Relaxed crystal structures

CaLa3Mn4O12 (Pm), relaxed in r2SCAN:
{"group": "Pm", "cell": {"a": 5.468, "b": 7.72, "c": 5.484, "beta": 90.09}, "sites": [["Ca", "1a", 0.023, 0, 0.995], ["La", "1a", 0.5153, 0, 0.5079], ["La", "1b", 0.4741, 0.5, 0.5001], ["La", "1b", 0.9752, 0.5, 0.007], ["Mn", "2c", -0.0057, 0.2459, 0.5032], ["Mn", "2c", 0.4946, 0.2464, 0.0036], ["O", "1a", 0.4726, 0, 0.0652], ["O", "1a", 0.992, 0, 0.4312], ["O", "1b", -0.0071, 0.5, 0.5645], ["O", "1b", 0.5074, 0.5, 0.9441], ["O", "2c", 0.2699, 0.2222, 0.728], ["O", "2c", 0.77, 0.212, 0.778], ["O", "2c", 0.7186, 0.2812, 0.2789], ["O", "2c", 0.223, 0.288, 0.2334]]}

Ca2MnReO6 (P21/c), relaxed in r2SCAN:
{"group": "P2_1/n", "cell": {"a": 5.416, "b": 5.661, "c": 7.633, "beta": 89.71}, "sites": [["Ca", "4e", 0.9796, 0.0573, 0.2486], ["Mn", "2c", 0, 0.5, 0], ["Re", "2b", 0.5, 0, 0], ["O", "4e", 0.0997, 0.4684, 0.2645], ["O", "4e", 0.6902, 0.2843, 0.0559], ["O", "4e", 0.212, 0.1954, 0.9502]]}

Ca2MnIrO6 (P21/c), relaxed in r2SCAN:
{"group": "P2_1/n", "cell": {"a": 5.274, "b": 5.5, "c": 7.53, "beta": 90.41}, "sites": [["Ca", "4e", 0.9847, 0.0551, 0.2503], ["Mn", "2c", 0, 0.5, 0], ["Ir", "2b", 0.5, 0, 0], ["O", "4e", 0.0903, 0.4714, 0.2462], ["O", "4e", 0.7039, 0.3058, 0.0435], ["O", "4e", 0.1954, 0.2089, 0.9529]]}

HgMn7O12 (Im-3), relaxed in r2SCAN:
{"group": "Im-3", "cell": {"a": 7.375}, "sites": [["Hg", "2a", 0, 0, 0], ["Mn", "6b", 0, 0.5, 0.5], ["Mn", "8c", 0.25, 0.25, 0.25], ["O", "24g", 0, 0.18, 0.312]]}

Mn7InO12 (Im-3), relaxed in r2SCAN:
{"group": "Im-3", "cell": {"a": 7.384}, "sites": [["In", "2a", 0, 0, 0], ["Mn", "6b", 0, 0.5, 0.5], ["Mn", "8c", 0.25, 0.25, 0.25], ["O", "24g", 0, 0.1756, 0.3077]]}
